Crystal record: Rb4Ca3CdCl12 (Im-3m)

This crystal was derived from CsCaCl3 (Pm-3m; itself a randomly generated crystal) by replacing Cs by Rb, then replacing 25% of the Ca by Cd in an ordered pattern.

LDA: plane-wave DFT (VASP), gave the structure
HSE06@PBE: hybrid DFT (GPAW), at the LDA geometry
SevenNet-l3i5+D3(BJ): machine-learned potential, relaxed for itself

Computing times, on virtual CPUs of a shared server
Method | k-points | One run
LDA (VASP) | 3×3×3 | not given
HSE06@PBE (GPAW) | 2×2×2 | 3.5 min on 6 CPUs
SevenNet-l3i5+D3(BJ) | n/a | under 1 s on 1 CPU
One run is the wall time to compute the 20-atom cell from scratch, at fixed geometry with those k-points, plus any analysis of its bands, orbitals and charges, which differs between methods.

A machine-learned potential finds that this structure, once disturbed, distorts and gains at least 11 meV per atom.

The crystal is cubic (Im-3m). Its primitive cell in fractional coordinates:
a, b, c = 8.985, 8.985, 8.985 Å; α, β, γ = 70.53°, 70.53°, 109.47°
Cl 0.2535 0.2535 0.5
Cl 0.25 0.75 0
Cl 0.75 0.25 0
Cl 0.7465 0.7465 0.5
Cl 0.2535 0.5 0.7465
Cl 0.25 0 0.25
Cl 0.7465 0.5 0.2535
Cl 0.75 0 0.75
Cl 0.5 0.2535 0.7465
Cl 0.5 0.7465 0.2535
Cl 0 0.25 0.25
Cl 0 0.75 0.75
Cd 0.5 0.5 0.5
Ca 0.5 0 0
Ca 0 0.5 0
Ca 0 0 0.5
Rb 0 0 0
Rb 0 0.5 0.5
Rb 0.5 0 0.5
Rb 0.5 0.5 0

At 0 K, SevenNet-l3i5+D3(BJ) finds it unstable, with imaginary vibration at the zone centre (down to 53i cm⁻¹).

Method | Band gap (eV) | Formation energy (eV/atom) | Volume per atom (Å³) | Bulk modulus (GPa)
LDA | 4.41 | −2.227 | 27.92 | n/a
HSE06@PBE | 6.18 | n/a | n/a | n/a
SevenNet-l3i5+D3(BJ) | n/a | −2.200 | 30.14 | 28

In LDA the gap is nearly direct in this ordered cell; the valence edge is mainly Cl p.